Relaxed structures: Cmce Bi2TeO6(010) on F-43m AlP(110)

3 cells of Bi2TeO6(010) on 4 of AlP(110), with [10-1] along [1-10]; the film is strained by +1.8% and −4.0% in the plane and +1.2% along its normal. The learned potential PET-MAD placed the film on the substrate, for up to three pairs of terminations. DFT then relaxed up to 6 Å on each side of the interface, with the rest of the substrate held and the rest of the film rigid, and the same atoms of each slab alone.

The interface (40 Al, 36 Bi, 108 O, 40 P and 18 Te atoms), relaxed in r2SCAN+rVV10:
242
Lattice="-7.7267 0 0 -3.8633 -10.9272 0 0 0 57.6" pbc="T T F"
P -7.732 -9.705 6.79
P -3.868 -9.705 6.79
P -7.732 -4.241 6.79
P -3.868 -4.241 6.79
Al -9.663 -8.601 7.398
Al -5.799 -8.601 7.398
Al -5.799 -3.137 7.398
Al -1.936 -3.137 7.398
Al -7.728 -10.924 8.813
Al -3.864 -10.924 8.813
Al -7.728 -5.461 8.813
Al -3.864 -5.461 8.813
P -9.66 -6.829 8.907
P -5.797 -6.829 8.907
P -5.797 -1.365 8.907
P -1.934 -1.365 8.907
P -7.727 -9.585 10.806
P -3.863 -9.585 10.806
Al -9.657 -8.21 10.845
Al -5.794 -8.21 10.845
P -7.727 -4.122 10.806
P -3.863 -4.122 10.806
Al -5.794 -2.747 10.845
Al -1.93 -2.747 10.845
P -9.658 -6.83 12.752
P -5.795 -6.83 12.752
Al -7.727 -5.464 12.752
Al -3.863 -5.464 12.752
P -5.795 -1.366 12.752
P -1.932 -1.366 12.752
Al -3.863 0 12.752
Al 0 0 12.752
P -7.727 -9.561 14.684
P -3.863 -9.561 14.684
Al -9.658 -8.195 14.684
Al -5.795 -8.195 14.684
P -7.727 -4.098 14.684
P -3.863 -4.098 14.684
Al -5.795 -2.732 14.684
Al -1.932 -2.732 14.684
P -9.658 -6.83 16.616
P -5.795 -6.83 16.616
Al -7.727 -5.464 16.616
Al -3.863 -5.464 16.616
P -5.795 -1.366 16.616
P -1.932 -1.366 16.616
Al -3.863 0 16.616
Al 0 0 16.616
P -7.727 -9.561 18.548
P -3.863 -9.561 18.548
Al -9.658 -8.195 18.548
Al -5.795 -8.195 18.548
P -7.727 -4.098 18.548
P -3.863 -4.098 18.548
Al -5.795 -2.732 18.548
Al -1.932 -2.732 18.548
Al -7.736 -5.498 20.438
Al -11.582 -10.924 20.498
Al -7.762 -10.923 20.478
P -9.664 -6.839 20.474
P -5.78 -6.823 20.458
Al -3.841 -5.426 20.535
P -5.796 -1.388 20.502
P -1.956 -1.332 20.492
Al -5.877 -8.236 22.344
P -7.769 -4.02 22.253
P -3.868 -9.494 22.42
Al -9.652 -8.129 22.448
Al -5.724 -2.88 22.362
Al -1.996 -2.749 22.387
P -7.789 -9.602 22.456
P -3.825 -4.244 22.579
P -6.079 -6.7 24.079
Al -7.84 -5.248 24.194
Al -11.277 -10.85 24.294
P -5.789 -1.606 24.325
P -1.764 -1.246 24.309
Al -3.908 -0.224 24.255
P -9.549 -6.785 24.392
Al -3.985 -5.884 24.72
O -7.732 -4.317 25.7
O -10.714 -10.035 25.811
O -4.11 -7.464 25.836
O -1.937 -2.002 25.787
O -4.151 -4.588 25.899
O -7.835 -10.786 26.005
Bi -6.084 -7.915 26.431
Bi -10.137 -8.161 26.818
Bi -1.791 -4.079 26.958
Bi -5.772 -0.695 26.991
Bi -5.903 -4.285 27.085
Bi -2.292 -0.41 27.404
O -5.781 -6.272 27.595
O -8.072 -5.267 28.144
O -0.897 -2.397 28.109
O -3.924 -1.642 28.107
O -8.667 -9.859 28.174
O -4.2 -9 28.182
O -3.957 -3.909 29.293
O -7.76 -7.704 29.392
O -7.848 -0.382 29.404
O -6.345 -9.977 29.539
O -2.322 -6.269 29.542
O -6.263 -2.524 29.483
Te -8.212 -5.88 29.948
Te -4.362 -5.94 29.946
Te -8.245 -9.477 29.961
Te -4.361 -9.49 29.982
Te -8.172 -2.23 29.968
Te -4.279 -2.206 29.986
O -6.377 -5.453 30.346
O -2.378 -1.79 30.331
O -10.161 -9.142 30.372
O -8.659 -4.015 30.413
O -4.762 -0.417 30.437
O -4.865 -7.771 30.564
O -4.574 -9.892 31.794
O -7.913 -9.234 31.785
O -8.437 -6.249 31.794
O -4.05 -5.592 31.785
O -4.574 -2.607 31.794
O -7.913 -1.949 31.785
Bi -6.302 -7.756 32.842
Bi -10.068 -7.706 32.84
Bi -6.205 -4.064 32.84
Bi -2.439 -4.113 32.842
Bi -6.302 -0.471 32.842
Bi -2.341 -0.421 32.84
O -6.252 -9.549 34.145
O -8.185 -7.737 34.088
O -4.326 -7.741 34.15
O -2.389 -5.907 34.145
O -8.19 -4.098 34.15
O -4.322 -4.095 34.088
O -6.252 -2.265 34.145
O -4.326 -0.456 34.15
O -0.459 -0.452 34.088
O -10.12 -9.553 34.208
O -6.257 -5.911 34.208
O -2.393 -2.268 34.208
Bi -8.234 -9.587 35.455
Bi -4.277 -9.534 35.455
Bi -8.141 -5.891 35.455
Bi -4.37 -5.945 35.455
Bi -8.234 -2.302 35.455
Bi -4.277 -2.249 35.455
O -10.395 -8.05 36.502
O -6.012 -7.389 36.51
O -6.531 -4.408 36.502
O -2.148 -3.746 36.51
O -2.668 -0.766 36.502
O -6.012 -0.104 36.51
O -6.141 -9.552 37.773
O -2.278 -5.91 37.773
O -6.141 -2.268 37.773
O -8.19 -7.84 37.932
O -4.327 -4.197 37.932
O -0.463 -0.555 37.932
Te -10.121 -7.734 38.318
Te -6.258 -7.734 38.325
Te -6.257 -4.092 38.318
Te -2.395 -4.092 38.325
Te -6.258 -0.449 38.325
Te -2.394 -0.449 38.318
O -4.324 -7.61 38.709
O -8.188 -3.968 38.709
O -4.324 -0.326 38.709
O -10.23 -9.556 38.871
O -6.366 -5.914 38.871
O -2.503 -2.272 38.871
O -6.506 -8.07 40.142
O -9.845 -7.413 40.132
O -2.642 -4.428 40.142
O -5.981 -3.77 40.132
O -6.506 -0.786 40.142
O -2.118 -0.128 40.132
Bi -4.37 -9.577 41.19
Bi -8.136 -9.527 41.188
Bi -8.234 -5.934 41.19
Bi -4.273 -5.885 41.188
Bi -4.37 -2.292 41.19
Bi -8.136 -2.242 41.188
O -6.254 -9.558 42.436
O -2.39 -5.916 42.436
O -6.254 -2.273 42.436
O -10.121 -9.562 42.498
O -8.184 -7.728 42.493
O -6.258 -5.92 42.498
O -4.321 -4.086 42.493
O -2.395 -2.277 42.498
O -0.457 -0.444 42.493
O -4.325 -7.732 42.556
O -8.188 -4.09 42.556
O -4.325 -0.447 42.556
Bi -10.165 -7.766 43.803
Bi -6.209 -7.712 43.803
Bi -6.302 -4.124 43.803
Bi -2.346 -4.07 43.803
Bi -2.439 -0.481 43.803
Bi -6.209 -0.428 43.803
O -8.463 -9.871 44.85
O -4.6 -6.229 44.85
O -8.463 -2.587 44.85
O -4.08 -9.21 44.858
O -7.943 -5.567 44.858
O -4.08 -1.925 44.858
O -7.782 -7.75 46.15
O -3.919 -4.108 46.15
O -7.782 -0.465 46.15
O -6.238 -9.928 46.226
O -2.375 -6.285 46.226
O -6.238 -2.643 46.226
Te -8.161 -9.577 46.689
Te -4.323 -9.58 46.685
Te -8.186 -5.937 46.685
Te -4.298 -5.935 46.689
Te -8.161 -2.292 46.689
Te -4.323 -2.295 46.685
O -10.09 -9.21 47.147
O -6.226 -5.567 47.147
O -2.363 -1.925 47.147
O -4.687 -7.767 47.281
O -8.55 -4.124 47.281
O -4.687 -0.482 47.281
O -4.632 -10.124 48.473
O -7.644 -9.244 48.48
O -8.495 -6.481 48.473
O -3.781 -5.601 48.48
O -4.632 -2.839 48.473
O -7.644 -1.959 48.48
Bi -10.101 -7.419 49.741
Bi -6.238 -3.777 49.741
Bi -2.375 -0.135 49.741
Bi -6.744 -7.689 49.848
Bi -2.881 -4.046 49.848
Bi -6.744 -0.404 49.848
O -5.936 -9.329 50.785
O -8.491 -8.133 50.819
O -2.072 -5.687 50.785
O -4.627 -4.49 50.819
O -5.936 -2.045 50.785
O -0.764 -0.848 50.819

The strained slab of Cmce Bi2TeO6(010) alone (36 Bi, 108 O and 18 Te atoms), relaxed in r2SCAN+rVV10:
162
Lattice="-7.7267 0 0 -3.8633 -10.9272 0 0 0 38.4" pbc="T T F"
O -10.051 -9.423 6.681
O -4.478 -7.615 6.713
O -4.299 -0.663 6.692
O -6.061 -5.218 6.849
O -2.433 -2.691 6.914
O -2.589 -5.312 7.367
Bi -8.58 -4.084 7.45
Bi -6.206 -7.112 7.655
Bi -4.327 -4.17 7.7
Bi -5.987 -0.19 7.764
Bi -2.801 -7.79 7.905
Bi -2.613 -0.848 7.852
O -8.561 -9.89 9.064
O -4.196 -9.152 9.074
O -4.731 -6.181 9.063
O -7.953 -5.509 9.095
O -0.926 -2.583 9.088
O -4.128 -1.806 9.113
O -3.992 -4.09 10.32
O -7.823 -7.739 10.371
O -7.827 -0.464 10.376
O -6.321 -9.991 10.547
O -6.276 -2.658 10.506
O -2.48 -6.309 10.551
Te -8.228 -9.562 10.89
Te -4.385 -9.581 10.884
Te -8.251 -5.932 10.891
Te -4.385 -5.925 10.922
Te -8.188 -2.29 10.891
Te -4.349 -2.263 10.925
O -10.159 -9.213 11.267
O -6.29 -5.588 11.304
O -2.421 -1.954 11.302
O -4.775 -7.749 11.364
O -8.589 -4.11 11.395
O -4.757 -0.461 11.41
O -4.588 -9.919 12.731
O -7.927 -9.261 12.721
O -8.452 -6.276 12.731
O -4.064 -5.619 12.721
O -4.589 -2.634 12.731
O -7.927 -1.976 12.721
Bi -6.316 -7.783 13.778
Bi -10.082 -7.733 13.777
Bi -6.219 -4.091 13.777
Bi -2.453 -4.14 13.778
Bi -6.316 -0.498 13.778
Bi -2.356 -0.448 13.777
O -8.2 -7.764 15.025
O -4.336 -4.122 15.025
O -0.473 -0.479 15.025
O -10.134 -9.58 15.145
O -6.267 -9.577 15.082
O -4.341 -7.768 15.086
O -6.271 -5.938 15.145
O -2.403 -5.934 15.082
O -8.204 -4.126 15.086
O -6.267 -2.292 15.082
O -2.408 -2.296 15.145
O -4.341 -0.483 15.086
Bi -8.248 -9.614 16.392
Bi -4.292 -9.561 16.392
Bi -4.385 -5.972 16.392
Bi -8.155 -5.918 16.392
Bi -8.248 -2.33 16.392
Bi -4.292 -2.276 16.392
O -10.409 -8.077 17.439
O -6.026 -7.416 17.446
O -6.546 -4.435 17.439
O -2.163 -3.773 17.446
O -2.682 -0.793 17.439
O -6.026 -0.131 17.446
O -6.156 -9.58 18.71
O -2.292 -5.937 18.71
O -6.156 -2.295 18.71
O -8.204 -7.867 18.869
O -4.341 -4.224 18.869
O -0.477 -0.582 18.869
Te -10.135 -7.761 19.255
Te -6.273 -7.761 19.262
Te -6.272 -4.119 19.255
Te -2.409 -4.119 19.262
Te -6.273 -0.477 19.262
Te -2.409 -0.477 19.255
O -4.339 -7.638 19.645
O -8.202 -3.995 19.645
O -4.339 -0.353 19.645
O -10.244 -9.584 19.807
O -6.381 -5.941 19.807
O -2.517 -2.299 19.807
O -6.52 -8.098 21.079
O -9.859 -7.44 21.069
O -2.657 -4.455 21.079
O -5.996 -3.798 21.069
O -6.52 -0.813 21.079
O -2.132 -0.155 21.069
Bi -8.15 -9.554 22.124
Bi -4.385 -9.604 22.126
Bi -8.248 -5.962 22.126
Bi -4.287 -5.912 22.124
Bi -8.15 -2.27 22.124
Bi -4.385 -2.319 22.126
O -10.136 -9.589 23.434
O -6.268 -9.585 23.373
O -8.198 -7.755 23.43
O -6.272 -5.947 23.434
O -2.405 -5.943 23.373
O -4.335 -4.113 23.43
O -6.268 -2.301 23.373
O -2.409 -2.304 23.434
O -0.472 -0.471 23.43
O -4.34 -7.759 23.493
O -8.203 -4.117 23.493
O -4.34 -0.474 23.493
Bi -10.18 -7.793 24.74
Bi -6.223 -7.74 24.74
Bi -6.316 -4.151 24.74
Bi -2.36 -4.097 24.74
Bi -6.223 -0.455 24.74
Bi -2.453 -0.508 24.74
O -8.477 -9.899 25.787
O -4.094 -9.237 25.794
O -4.614 -6.256 25.787
O -7.957 -5.595 25.794
O -8.477 -2.614 25.787
O -4.094 -1.952 25.794
O -7.797 -7.777 27.086
O -3.933 -4.135 27.086
O -7.797 -0.492 27.086
O -6.253 -9.955 27.162
O -2.389 -6.313 27.162
O -6.253 -2.67 27.162
Te -8.176 -9.604 27.625
Te -4.337 -9.607 27.622
Te -8.201 -5.965 27.622
Te -4.312 -5.962 27.625
Te -8.176 -2.32 27.625
Te -4.337 -2.322 27.622
O -10.104 -9.237 28.084
O -6.241 -5.594 28.084
O -2.378 -1.952 28.084
O -4.701 -7.794 28.217
O -8.564 -4.151 28.217
O -4.701 -0.509 28.217
O -4.647 -10.151 29.41
O -7.659 -9.271 29.417
O -8.51 -6.509 29.41
O -3.796 -5.628 29.417
O -4.647 -2.866 29.41
O -7.659 -1.986 29.417
Bi -10.116 -7.447 30.678
Bi -6.253 -3.804 30.678
Bi -2.389 -0.162 30.678
Bi -6.759 -7.716 30.785
Bi -2.896 -4.074 30.785
Bi -6.759 -0.431 30.785
O -5.95 -9.357 31.721
O -2.087 -5.714 31.721
O -5.95 -2.072 31.721
O -8.505 -8.16 31.756
O -4.642 -4.518 31.756
O -0.778 -0.875 31.756
